Relaxed structures: Pm-3m NdHg(110) on R-3m RbErO2(10-14)

4 cells of NdHg(110) on 3 of RbErO2(10-14), with [001] along [20-2-1]; the film is strained by −0.3% and −4.4% in the plane and +2.2% along its normal. The learned potential PET-MAD placed the film on the substrate, for up to three pairs of terminations. DFT then relaxed up to 6 Å on each side of the interface, with the rest of the substrate held and the rest of the film rigid, and the same atoms of each slab alone.

The interface (24 Er, 20 Hg, 20 Nd, 48 O and 24 Rb atoms), relaxed in r2SCAN+rVV10:
136
Lattice="0 7.5799 0 -10.2743 0 0 0 0 48" pbc="T T F"
Rb -8.554 4.24 7.412
Rb -5.13 4.24 7.412
Rb -1.705 4.24 7.412
O -6.853 6.588 7.716
O -3.428 6.588 7.716
O -0.004 6.588 7.716
Er -8.564 0.403 7.986
Er -5.139 0.403 7.986
Er -1.714 0.403 7.986
O -6.852 1.973 8.095
O -3.427 1.973 8.095
O -0.002 1.973 8.095
O -8.563 0.576 10.169
O -5.138 0.576 10.169
O -1.713 0.576 10.169
Er -6.85 2.123 10.377
Er -3.426 2.123 10.377
Er -0.001 2.123 10.377
Rb -10.272 5.798 10.376
Rb -6.847 5.798 10.376
Rb -3.422 5.798 10.376
O -8.563 3.577 10.663
O -5.138 3.577 10.663
O -1.714 3.577 10.663
O -6.849 2.153 12.724
O -3.425 2.153 12.724
O 0 2.153 12.724
Er -8.562 3.633 12.978
Er -5.137 3.633 12.978
Er -1.712 3.633 12.978
Rb -8.562 7.423 12.978
Rb -5.137 7.423 12.978
Rb -1.712 7.423 12.978
O -6.849 5.113 13.232
O -3.425 5.113 13.232
O 0 5.113 13.232
O -8.562 3.7 15.254
O -5.137 3.7 15.254
O -1.712 3.7 15.254
Rb -6.849 1.39 15.508
Rb -3.425 1.39 15.508
Rb 0 1.39 15.508
Er -6.849 5.18 15.508
Er -3.425 5.18 15.508
Er 0 5.18 15.508
O -8.562 6.66 15.762
O -5.137 6.66 15.762
O -1.712 6.66 15.762
O -6.849 5.248 17.785
O -3.425 5.248 17.785
O 0 5.248 17.785
Rb -8.562 2.938 18.038
Rb -5.137 2.938 18.038
Rb -1.712 2.938 18.038
Er -8.562 6.728 18.038
Er -5.137 6.728 18.038
Er -1.712 6.728 18.038
O -6.849 0.628 18.292
O -3.425 0.628 18.292
O 0 0.628 18.292
O -8.562 6.795 20.315
O -5.137 6.795 20.315
O -1.712 6.795 20.315
Er -6.849 0.695 20.569
Er -3.425 0.695 20.569
Er 0 0.695 20.569
Rb -6.849 4.485 20.569
Rb -3.425 4.485 20.569
Rb 0 4.485 20.569
O -8.562 2.175 20.823
O -5.137 2.175 20.823
O -1.712 2.175 20.823
O -6.844 0.774 22.841
O -3.408 0.768 22.849
O -0.024 0.776 22.838
Rb -8.555 6.062 23.016
Er -8.563 2.228 23.055
Er -5.125 2.239 23.116
Er -1.722 2.223 23.072
Rb -1.721 6.049 23.229
Rb -5.156 6.075 23.216
O -6.822 3.722 23.299
O -0.08 3.698 23.362
O -3.364 3.708 23.538
O -8.581 2.322 25.229
O -5.157 2.337 25.308
Er -6.932 3.765 25.501
O -8.531 5.228 25.493
Er -10.169 3.836 25.56
Rb -10.129 0.024 25.681
Rb -3.518 0.047 25.792
Rb -6.921 0.154 25.809
Er -3.493 3.719 25.816
O -1.664 2.297 25.863
O -1.674 5.216 26.126
O -5.277 5.163 26.173
Nd -1.218 1.909 28.331
Nd -5.98 5.498 28.392
Nd -1.364 5.551 28.384
Hg -8.841 3.773 28.741
Hg -8.857 7.453 29.008
Hg -3.738 0.048 29.138
Hg -3.713 3.537 29.102
Nd -6.357 1.816 29.237
Hg -1.136 0.167 31.146
Hg -1.17 3.418 31.155
Hg -6.28 4.032 31.478
Nd -9.102 5.556 31.451
Hg -6.323 7.159 31.459
Nd -8.723 1.831 31.643
Nd -3.47 5.604 31.58
Nd -3.856 1.802 31.782
Nd -6.263 1.816 34.309
Nd -1.126 1.816 34.309
Hg -8.832 3.711 34.309
Hg -3.695 3.711 34.309
Nd -6.263 5.606 34.309
Nd -1.126 5.606 34.309
Hg -8.832 7.501 34.309
Hg -3.695 7.501 34.309
Nd -8.833 1.817 37.02
Nd -3.696 1.817 37.02
Nd -8.833 5.607 37.02
Nd -3.696 5.607 37.02
Hg -6.267 3.717 37.556
Hg -1.13 3.717 37.556
Hg -6.267 7.507 37.556
Hg -1.13 7.507 37.556
Hg -8.83 3.712 39.749
Hg -3.693 3.712 39.749
Hg -8.83 7.502 39.749
Hg -3.693 7.502 39.749
Nd -6.262 1.819 40.243
Nd -1.125 1.819 40.243
Nd -6.262 5.609 40.243
Nd -1.125 5.609 40.243

The strained slab of Pm-3m NdHg(110) alone (20 Hg and 20 Nd atoms), relaxed in r2SCAN+rVV10:
40
Lattice="0 7.5799 0 -10.2743 0 0 0 0 25.6" pbc="T T F"
Nd -6.395 1.906 7.22
Nd -1.258 5.696 7.216
Nd -1.169 1.906 7.392
Nd -6.306 5.696 7.392
Hg -3.778 0.079 7.491
Hg -3.779 3.733 7.492
Hg -8.915 3.869 7.49
Hg -8.916 7.523 7.492
Hg -6.31 0.206 9.879
Hg -6.309 3.604 9.881
Hg -1.173 3.997 9.876
Hg -1.172 7.393 9.877
Nd -9.013 1.905 10.089
Nd -3.61 1.905 10.128
Nd -8.748 5.694 10.127
Nd -3.875 5.695 10.088
Hg -8.884 0.011 12.791
Hg -3.747 0.011 12.791
Nd -6.315 1.905 12.791
Nd -1.178 1.905 12.791
Hg -8.884 3.8 12.791
Hg -3.747 3.8 12.791
Nd -6.315 5.696 12.791
Nd -1.178 5.696 12.791
Nd -8.885 1.906 15.502
Nd -3.748 1.906 15.502
Nd -8.885 5.696 15.502
Nd -3.748 5.696 15.502
Hg -6.319 0.016 16.038
Hg -1.182 0.016 16.038
Hg -6.319 3.806 16.038
Hg -1.182 3.806 16.038
Hg -8.882 0.012 18.231
Hg -3.745 0.012 18.231
Hg -8.882 3.802 18.231
Hg -3.745 3.802 18.231
Nd -6.314 1.909 18.725
Nd -1.177 1.909 18.725
Nd -6.314 5.699 18.725
Nd -1.177 5.699 18.725
